Relaxed crystal structures

LiTi2(PO4)3 (R-3c), relaxed in r2SCAN+rVV10:
{"group": "R-3c", "cell": {"a": 8.53, "c": 20.648}, "sites": [["Li", "6b", 0, 0, 0], ["Ti", "12c", 0, 0, 0.1404], ["P", "18e", 0.2913, 0, 0.25], ["O", "36f", -0.0011, 0.1871, 0.1895], ["O", "36f", 0.0228, 0.1874, 0.9213]]}

AgTi2(PO4)3 (R-3c), relaxed in r2SCAN+rVV10:
{"group": "R-3c", "cell": {"a": 8.518, "c": 22.002}, "sites": [["Ag", "6b", 0, 0, 0], ["Ti", "12c", 0, 0, 0.1452], ["P", "18e", 0.2861, 0, 0.25], ["O", "36f", 0.1718, -0.0264, 0.1932], ["O", "36f", 0.193, 0.1647, 0.0898]]}

Rb3(PF6)2I (R-3c), relaxed in r2SCAN+rVV10:
{"group": "R-3c", "cell": {"a": 8.967, "c": 28.027}, "sites": [["I", "6b", 0, 0, 0], ["P", "12c", 0, 0, 0.1659], ["Rb", "18e", 0.3377, 0, 0.25], ["F", "36f", 0.1468, 0.148, 0.199], ["F", "36f", 0.148, 0.001, 0.1326]]}

K3(PF6)2I (R-3c), relaxed in r2SCAN+rVV10:
{"group": "R-3c", "cell": {"a": 8.686, "c": 27.176}, "sites": [["I", "6b", 0, 0, 0], ["P", "12c", 0, 0, 0.1639], ["K", "18e", 0.3338, 0, 0.25], ["F", "36f", 0.1521, 0.1518, 0.1981], ["F", "36f", 0.1514, -0.0013, 0.1296]]}

Cs3(PF6)2I (R-3c), relaxed in r2SCAN+rVV10:
{"group": "R-3c", "cell": {"a": 9.401, "c": 29.15}, "sites": [["I", "6b", 0, 0, 0], ["P", "12c", 0, 0, 0.1683], ["Cs", "18e", 0.3427, 0, 0.25], ["F", "36f", 0.1398, 0.1418, 0.2001], ["F", "36f", 0.142, 0.0025, 0.1363]]}

RbP3Te2O12 (R-3c), relaxed in r2SCAN:
{"group": "R-3c", "cell": {"a": 9.133, "c": 24.376}, "sites": [["Rb", "6b", 0, 0, 0], ["Te", "12c", 0, 0, 0.1555], ["P", "18e", 0.268, 0, 0.25], ["O", "36f", 0.1339, -0.0668, 0.2022], ["O", "36f", 0.2346, 0.1816, 0.1008]]}

Cs3(PF6)2I (R-3c), relaxed in r2SCAN:
{"group": "R-3c", "cell": {"a": 9.601, "c": 29.48}, "sites": [["I", "6b", 0, 0, 0], ["P", "12c", 0, 0, 0.1676], ["Cs", "18e", 0.3411, 0, 0.25], ["F", "36f", 0.137, 0.1386, 0.1991], ["F", "36f", 0.1387, 0.0019, 0.1359]]}

Cs3(PF6)2Br (R-3c), relaxed in r2SCAN+rVV10:
{"group": "R-3c", "cell": {"a": 9.264, "c": 29.099}, "sites": [["Br", "6b", 0, 0, 0], ["P", "12c", 0, 0, 0.1703], ["Cs", "18e", 0.3524, 0, 0.25], ["F", "36f", 0.1403, 0.1454, 0.2018], ["F", "36f", 0.1456, 0.0058, 0.138]]}

TlTi2(PO4)3 (R-3c), relaxed in r2SCAN+rVV10:
{"group": "R-3c", "cell": {"a": 8.313, "c": 23.607}, "sites": [["Tl", "6b", 0, 0, 0], ["Ti", "12c", 0, 0, 0.1513], ["P", "18e", 0.2796, 0, 0.25], ["O", "36f", 0.1463, -0.0662, 0.1994], ["O", "36f", 0.2005, 0.1691, 0.102]]}

P3H12IBr2 (R-3c), relaxed in r2SCAN+rVV10:
{"group": "R-3c", "cell": {"a": 8.605, "c": 28.016}, "sites": [["I", "6b", 0, 0, 0], ["Br", "12c", 0, 0, 0.1712], ["P", "18e", 0.3268, 0, 0.25], ["H", "36f", 0.3752, -0.085, 0.2853], ["H", "36f", 0.295, 0.1276, 0.2717]]}

KSn2(PO4)3 (R-3c), relaxed in r2SCAN:
{"group": "R-3c", "cell": {"a": 8.553, "c": 23.657}, "sites": [["K", "6b", 0, 0, 0], ["Sn", "12c", 0, 0, 0.1513], ["P", "18e", 0.2882, 0, 0.25], ["O", "36f", 0.1631, -0.0557, 0.1984], ["O", "36f", 0.1944, 0.1692, 0.0965]]}

CsZr2(PO4)3 (R-3c), relaxed in r2SCAN+rVV10:
{"group": "R-3c", "cell": {"a": 8.577, "c": 25.107}, "sites": [["Cs", "6b", 0, 0, 0], ["Zr", "12c", 0, 0, 0.1533], ["P", "18e", 0.2819, 0, 0.25], ["O", "36f", 0.1485, -0.0703, 0.2035], ["O", "36f", 0.2051, 0.179, 0.1039]]}
